Relaxed point defects in Sr8As5Cl (I-4)

Each is one defect in a periodic cell, named by the atoms that it adds and removes. Nearby atoms may have rearranged, and its site needn't be the most stable one. Unless it was free, the lattice is the bulk crystal's, which may come from another functional.

One Sr vacancy (As25Cl5Sr39, net moment 0.7 μB), relaxed in r2SCAN+rVV10:
69
Lattice="-9.4065 -9.4065 0 9.4065 18.8129 9.4282 -23.5161 -4.7032 -4.7141" pbc="T T T"
As -29.334 -11.771 -3.715
Sr -26.588 -10.062 -2.912
Sr -20.48 -8.807 -2.897
Cl -23.504 -9.587 -2.516
Sr -14.703 -6.409 -1.876
Sr -13.507 -3.073 -1.842
Sr -23.525 -4.748 -1.443
As -11.76 -5.988 -1.081
As -16.526 -3.466 -1.105
As -20.897 -6.12 -1.006
Sr -27.33 -6.478 -0.778
Sr -19.731 -2.952 -0.777
Sr -17.97 -6.489 -0.678
Sr -10.105 -2.993 -0.639
Sr -8.727 -6.546 -0.391
As -18.831 -0.011 -0.038
As -9.403 -0.03 -0.013
Sr -15.883 -0.644 0.593
Sr -21.781 0.616 0.63
Sr -12.371 0.692 0.621
Sr -6.457 -0.701 0.657
Sr -2.928 0.647 0.71
As -22.39 -2.502 1.026
As -3.614 -2.362 0.988
As -15.237 2.458 1.004
As -12.904 -2.348 1.099
As -5.945 2.348 1.094
Sr -6.372 -4.072 1.81
Sr -3.072 4.052 1.843
Sr -6.367 5.369 1.818
Sr -15.824 5.353 1.938
Sr -12.406 4.019 1.957
Cl -0.041 4.845 2.212
Cl -18.853 4.659 2.459
Cl -9.375 4.676 2.543
Sr -18.213 1.655 2.812
Sr -10.05 7.717 2.832
Sr -10.042 -1.672 2.901
Sr -8.816 1.643 2.887
As -7.033 -1.259 3.614
As -11.773 1.195 3.613
As -16.472 8.143 3.566
As -7.057 8.173 3.551
As -11.768 10.581 3.576
As -2.619 1.368 3.708
Sr -14.816 1.762 4.002
Sr -13.439 7.623 4.04
Sr -4.026 7.651 4.05
Sr -5.551 1.732 4.06
Sr -14.806 11.168 4.296
As -4.745 4.697 4.689
As -14.105 14.064 4.697
As -14.103 4.678 4.755
Sr -1.747 3.97 5.326
Sr -11.157 3.984 5.433
Sr -7.7 5.345 5.352
Sr -17.067 5.363 5.386
Sr -11.164 13.419 5.393
As -10.632 7.017 5.815
As -8.146 11.714 5.778
As -1.229 7.007 5.87
As 1.187 11.725 5.903
Sr -7.756 8.725 6.52
Sr 1.625 8.693 6.586
Sr -1.635 10.014 6.598
Cl -4.714 9.388 6.968
Sr -4.042 6.316 7.517
Sr 4.032 12.428 7.521
As 2.333 15.368 8.272
